Relaxed structures from a DFT study of the aqueous cleavage of the Si-O bond of Si(NH2)2(OH)-OSiH3 (a cluster model of silicon oxynitride) by H3PO4; 3 further explicit waters

They can include metastable forms and fragments. Learned potentials proposed many of the starting structures.

The reactants' complex (17 H, 2 N, 9 O, 1 P and 2 Si atoms, singlet), relaxed in B3LYP-D4 in a continuum of water:
31
pbc="F F F"
N -0.262 -3.079 -3.182
Si -0.092 -2.177 -1.779
N -1.709 -1.726 -1.035
O 0.652 -3.043 -0.643
O 0.5 -0.708 -2.074
Si 1.708 0.398 -2.283
O 0.235 -0.197 3.379
P 0.322 -0.544 1.828
O 0.815 -1.959 1.711
O 1.458 0.404 1.228
O -1.001 -0.238 1.156
O -1.514 2.012 -0.241
O 0.587 2.935 1.16
O -0.272 2.381 3.724
H -0.489 -2.654 -4.077
H -0.451 -4.078 -3.166
H -2.289 -1.154 -1.661
H -1.543 -1.158 -0.157
H 0.734 -2.664 0.291
H 2.939 -0.067 -1.604
H 1.264 1.692 -1.728
H 1.964 0.538 -3.736
H 0.022 0.769 3.568
H -2.272 -2.544 -0.774
H 1.206 1.369 1.171
H -1.381 1.169 0.268
H -2.38 2.344 0.039
H -0.198 2.792 0.568
H 1.1 3.664 0.78
H 0.063 2.732 2.865
H 0.285 2.79 4.404

The products' complex (17 H, 2 N, 9 O, 1 P and 2 Si atoms, singlet), relaxed in B3LYP-D4 in a continuum of water:
31
pbc="F F F"
N 0.437 2.124 2.487
Si 0.768 1.574 0.944
N 1.48 -0.117 0.962
O 1.872 2.497 0.219
O -0.804 -2 0.689
Si -0.588 -3.644 0.737
O -2.778 0.891 -1.003
P -1.225 0.838 -1.3
O -0.889 1.82 -2.375
O -0.763 -0.588 -1.496
O -0.605 1.351 0.102
O 2.002 -0.654 -1.789
O -3.31 -0.77 0.979
O 1.828 2.138 -2.423
H 1.136 2.608 3.047
H -0.32 1.745 3.051
H 0.768 -0.834 1.192
H 2.255 -0.219 1.628
H 1.966 2.435 -0.775
H 0.772 -4.008 0.266
H -1.591 -4.337 -0.11
H -0.755 -4.05 2.151
H -3.052 0.274 -0.251
H 1.84 -0.378 0.01
H -0.79 -1.527 -0.204
H 2.147 0.25 -2.137
H 1.026 -0.764 -1.853
H -3.407 -0.306 1.825
H -2.452 -1.248 1.043
H 0.847 2.113 -2.568
H 2.186 2.787 -3.047

An intermediate (17 H, 2 N, 9 O, 1 P and 2 Si atoms, singlet), relaxed in B3LYP-D4 in a continuum of water:
31
pbc="F F F"
N 0.904 2.138 -1.632
Si 0.714 1.365 0.121
N 0.528 0.627 1.92
O 1.08 2.862 0.724
O 1.882 0.27 -0.218
Si 2.478 -1.214 -0.571
O -1.909 0.098 -2.31
P -1.794 -0.137 -0.832
O -3.071 -0.188 -0.042
O -0.881 1.002 -0.173
O -0.934 -1.471 -0.644
O -0.662 -2.074 1.923
O 0.352 0.175 -3.747
O -3.176 -1.255 2.415
H 0.223 2.885 -1.801
H 1.831 2.555 -1.758
H 1.401 0.669 2.456
H 0.236 -0.364 1.915
H 1.101 3.003 1.681
H 3.957 -1.127 -0.528
H 2.018 -2.212 0.423
H 2.053 -1.635 -1.927
H -1.577 -1.872 2.255
H -0.505 0.064 -3.255
H -0.18 1.121 2.474
H 0.785 1.444 -2.393
H -0.829 -1.774 0.305
H 0.847 -0.64 -3.573
H -3.245 -0.534 3.06
H -0.449 -2.974 2.21
H -3.178 -0.811 1.523

An intermediate (17 H, 2 N, 9 O, 1 P and 2 Si atoms, singlet), relaxed in B3LYP-D4 in a continuum of water:
31
pbc="F F F"
N -0.262 0.548 -1.985
Si -1.072 0.917 -0.495
N -2.514 1.809 -1.498
O -0.843 2.37 0.266
O -2.219 -0.099 0.144
Si -2.336 -1.057 1.478
O 1.752 -0.589 2.379
P 1.471 0.503 1.297
O 2.742 0.46 0.361
O 1.236 1.831 1.936
O 0.259 0.048 0.433
O 0.754 -2.575 -0.594
O 2.411 -2.929 1.522
O 2.268 1.791 -1.843
H 0.293 -0.306 -2.017
H -0.757 0.656 -2.868
H -3.03 1.169 -2.11
H -3.2 2.212 -0.853
H -0.137 2.382 0.951
H -3.772 -1.377 1.657
H -1.84 -0.355 2.686
H -1.582 -2.322 1.302
H 0.506 -1.689 -0.256
H 2.627 0.996 -0.495
H -2.18 2.581 -2.085
H 1.818 -2.973 0.728
H -0.065 -3.092 -0.551
H 2.022 -1.523 2.057
H 2.104 -3.63 2.117
H 1.327 1.497 -1.986
H 2.217 2.746 -1.678

An intermediate (17 H, 2 N, 9 O, 1 P and 2 Si atoms, singlet), relaxed in B3LYP-D4 in a continuum of water:
31
pbc="F F F"
N 1.955 0.828 1.353
Si 0.94 0.692 -0.273
N -0.254 1.765 0.295
O 2.305 1.14 -1.101
O -0.037 0.579 -1.948
Si -0.806 1.806 -2.821
O -0.22 -3.086 -0.899
P -0.22 -2.117 0.252
O 0.132 -2.649 1.614
O 0.813 -0.953 -0.107
O -1.649 -1.41 0.272
O 0.349 -0.599 3.333
O 0.175 -1.647 -3.075
O -2.184 -0.037 2.481
H 2.835 0.31 1.277
H 1.444 0.425 2.16
H -0.201 2.164 1.228
H -1.216 1.741 -0.027
H 2.254 1.154 -2.066
H -1.023 1.26 -4.177
H -2.095 2.131 -2.173
H 0.08 2.988 -2.848
H 0.333 -1.439 2.798
H -0.542 -1.792 -3.712
H 0.043 -0.358 -2.439
H 2.208 1.791 1.598
H -1.867 -0.894 1.107
H 0.008 -2.289 -2.319
H -1.321 -0.164 2.948
H 0.602 -0.851 4.234
H -2.84 -0.489 3.034

An intermediate (17 H, 2 N, 9 O, 1 P and 2 Si atoms, singlet), relaxed in B3LYP-D4 in a continuum of water:
31
pbc="F F F"
N 0.303 -2.701 -0.09
Si -0.267 -0.842 -0.284
N -0.799 1.012 -0.518
O -1.267 -0.988 1.1
O -1.397 -1.314 -1.457
Si -1.441 -1.538 -3.075
O 2.658 1.286 -0.567
P 2.196 -0.21 -0.428
O 1.166 -0.333 0.769
O 1.095 -0.564 -1.5
O 3.383 -1.097 -0.405
O 0.932 1.555 2.792
O 1.247 3.11 0.624
O -1.787 1.013 2.88
H -0.511 -3.318 -0.033
H 0.871 -3.035 -0.875
H -1.81 1.106 -0.391
H -0.588 1.355 -1.459
H -2.128 -1.386 0.907
H -2.807 -1.986 -3.439
H -0.469 -2.576 -3.506
H -1.142 -0.279 -3.806
H 1.147 2.7 1.526
H 1.722 3.946 0.753
H -0.357 1.668 0.132
H 0.851 -2.857 0.761
H 1.114 0.81 2.176
H 2.081 2.013 -0.148
H -0.041 1.482 2.934
H -1.64 0.292 2.216
H -2.316 1.677 2.413

An intermediate (17 H, 2 N, 9 O, 1 P and 2 Si atoms, singlet), relaxed in B3LYP-D4 in a continuum of water:
31
pbc="F F F"
N -1.424 -0.704 1.467
Si 0.241 -0.216 0.651
N 0.799 -2.057 0.892
O 0.918 0.247 2.137
O -0.457 1.527 0.527
Si -0.05 2.767 1.607
O 0.662 0.992 -2.656
P 0.913 -0.2 -1.774
O -0.427 -0.61 -0.954
O 1.63 0.18 -0.385
O 1.565 -1.384 -2.431
O -1.465 2.239 -1.624
O -2.987 -0.051 -1.73
O 3.162 -2.771 -0.738
H -1.331 -0.865 2.476
H -1.83 -1.556 1.065
H 1.731 -2.242 0.479
H 0.859 -2.315 1.882
H 1.883 0.316 2.147
H -0.704 3.958 1.015
H 1.408 2.984 1.657
H -0.624 2.502 2.94
H -0.703 1.889 -2.165
H -2.181 1.577 -1.775
H 0.167 -2.73 0.446
H -2.132 0.029 1.353
H -0.944 1.838 -0.381
H -3.203 -0.423 -2.598
H -2.092 -0.403 -1.51
H 3.966 -2.25 -0.596
H 2.651 -2.27 -1.425
